Relaxed surfaces of Ni3GaGeSi4 (P3m1)

Miller indices refer to the conventional cell with roughly a = 3.9 Å, c = 9.4 Å. A slab's termination, or an adsorbate's site, needn't be the most stable one. Unless it was free, the lattice is the bulk crystal's, which may come from another functional.

A (0001) slab (1 Ga, 1 Ge, 3 Ni and 4 Si atoms), relaxed in RPBE with the first 5 atoms held:
9
Lattice="3.9264 0 0 -1.9632 3.4003 0 0 0 22.0387" pbc="T T F"
Ge 0 0 5.784
Ni 1.963 1.133 6.675
Si 0 2.267 7.372
Si 1.963 1.133 8.987
Ni 0 2.267 9.733
Si 0 0 10.621
Ga 0 2.267 12.217
Ni 0 0 13.066
Si 1.963 1.133 13.69

A (0001) slab with H added as an adsorbate (3 Ga, 3 Ge, 1 H, 9 Ni and 12 Si atoms), relaxed in RPBE with the first 15 atoms held:
28
Lattice="0 6.8007 0 -5.8896 3.4003 0 0 0 22.0387" pbc="T T F"
Ge 0 0 5.784
Ge -1.963 3.4 5.784
Ge -3.926 6.801 5.784
Ni -1.963 1.133 6.675
Ni -3.926 4.534 6.675
Ni 0 4.534 6.675
Si -3.926 2.267 7.372
Si 0 2.267 7.372
Si -1.963 5.667 7.372
Si -1.963 1.133 8.987
Si -3.926 4.534 8.987
Si 0 4.534 8.987
Ni -3.926 2.267 9.733
Ni 0 2.267 9.733
Ni -1.963 5.667 9.733
Si -1.959 3.398 10.614
Si -3.927 6.806 10.614
Si -0.005 6.798 10.614
Ga -3.927 2.299 12.237
Ga -5.862 5.652 12.237
Ga -1.991 5.652 12.237
Ni -1.936 3.385 13.017
Ni -3.927 6.833 13.016
Ni -0.028 6.785 13.016
Si -1.964 1.134 13.669
Si -3.926 4.534 13.74
Si 0 4.534 13.669
H -3.928 4.535 15.248

A (0001) slab with H added as an adsorbate (3 Ga, 3 Ge, 1 H, 9 Ni and 12 Si atoms), relaxed in RPBE with the first 15 atoms held:
28
Lattice="0 6.8007 0 -5.8896 3.4003 0 0 0 22.0387" pbc="T T F"
Ge 0 0 5.784
Ge -1.963 3.4 5.784
Ge -3.926 6.801 5.784
Ni -1.963 1.133 6.675
Ni -3.926 4.534 6.675
Ni 0 4.534 6.675
Si -3.926 2.267 7.372
Si 0 2.267 7.372
Si -1.963 5.667 7.372
Si -1.963 1.133 8.987
Si -3.926 4.534 8.987
Si 0 4.534 8.987
Ni -3.926 2.267 9.733
Ni 0 2.267 9.733
Ni -1.963 5.667 9.733
Si -5.884 3.404 10.623
Si -1.964 3.394 10.623
Si -3.93 6.803 10.626
Ga -5.852 5.674 12.188
Ga -1.995 5.686 12.189
Ga -3.914 9.031 12.188
Ni -1.94 3.389 13.045
Ni -5.868 10.186 13.045
Ni -3.911 6.792 13.189
Si -1.9 1.137 13.654
Si -3.898 4.477 13.654
Si -0.04 4.557 13.673
H -4.704 7.25 14.559

A (0001) slab with CO added as an adsorbate (1 C, 3 Ga, 3 Ge, 9 Ni, 1 O and 12 Si atoms), relaxed in RPBE with the first 15 atoms held:
29
Lattice="0 6.8007 0 -5.8896 3.4003 0 0 0 22.0387" pbc="T T F"
Ge 0 0 5.784
Ge -1.963 3.4 5.784
Ge -3.926 6.801 5.784
Ni -1.963 1.133 6.675
Ni -3.926 4.534 6.675
Ni 0 4.534 6.675
Si -3.926 2.267 7.372
Si 0 2.267 7.372
Si -1.963 5.667 7.372
Si -1.963 1.133 8.987
Si -3.926 4.534 8.987
Si 0 4.534 8.987
Ni -3.926 2.267 9.733
Ni 0 2.267 9.733
Ni -1.963 5.667 9.733
Si 0 0 10.526
Si -1.963 3.401 10.614
Si -3.926 6.801 10.614
Ga 0 2.116 12.209
Ga -4.057 2.343 12.209
Ga -1.832 5.744 12.209
Ni -1.963 3.401 12.978
Ni -3.926 6.801 12.978
Ni 0 0.002 13.6
Si -2.072 1.197 13.649
Si 0 4.408 13.649
Si -3.818 4.598 13.649
C -5.889 10.197 15.372
O -5.888 10.189 16.531

A (0001) slab with CO added as an adsorbate (1 C, 3 Ga, 3 Ge, 9 Ni, 1 O and 12 Si atoms), relaxed in RPBE with the first 15 atoms held:
29
Lattice="0 6.8007 0 -5.8896 3.4003 0 0 0 22.0387" pbc="T T F"
Ge 0 0 5.784
Ge -1.963 3.4 5.784
Ge -3.926 6.801 5.784
Ni -1.963 1.133 6.675
Ni -3.926 4.534 6.675
Ni 0 4.534 6.675
Si -3.926 2.267 7.372
Si 0 2.267 7.372
Si -1.963 5.667 7.372
Si -1.963 1.133 8.987
Si -3.926 4.534 8.987
Si 0 4.534 8.987
Ni -3.926 2.267 9.733
Ni 0 2.267 9.733
Ni -1.963 5.667 9.733
Si -5.888 3.399 10.585
Si -1.962 3.408 10.615
Si -3.932 6.796 10.615
Ga -0.012 2.173 12.214
Ga -4.011 2.316 12.183
Ga -1.888 5.726 12.214
Ni -1.958 3.406 13.006
Ni -3.929 6.794 13.006
Ni -5.867 3.388 13.39
Si -2.073 1.197 13.721
Si -3.849 4.556 13.673
Si -5.87 7.856 13.674
C -0.825 0.478 15.056
O -0.639 0.371 16.22

A (0001) slab with CO added as an adsorbate (1 C, 3 Ga, 3 Ge, 9 Ni, 1 O and 12 Si atoms), relaxed in RPBE with the first 15 atoms held:
29
Lattice="0 6.8007 0 -5.8896 3.4003 0 0 0 22.0387" pbc="T T F"
Ge 0 0 5.784
Ge -1.963 3.4 5.784
Ge -3.926 6.801 5.784
Ni -1.963 1.133 6.675
Ni -3.926 4.534 6.675
Ni 0 4.534 6.675
Si -3.926 2.267 7.372
Si 0 2.267 7.372
Si -1.963 5.667 7.372
Si -1.963 1.133 8.987
Si -3.926 4.534 8.987
Si 0 4.534 8.987
Ni -3.926 2.267 9.733
Ni 0 2.267 9.733
Ni -1.963 5.667 9.733
Si -5.885 3.403 10.632
Si -1.968 3.403 10.632
Si -3.926 6.795 10.632
Ga -0.017 2.276 12.212
Ga -1.945 5.677 12.212
Ga -3.926 9.047 12.212
Ni -1.961 3.399 13.071
Ni -3.926 6.802 13.071
Ni -0.001 6.799 13.071
Si -1.963 1.133 13.696
Si -3.926 4.533 13.708
Si 0.001 4.533 13.696
C -3.921 4.528 15.577
O -3.918 4.524 16.734
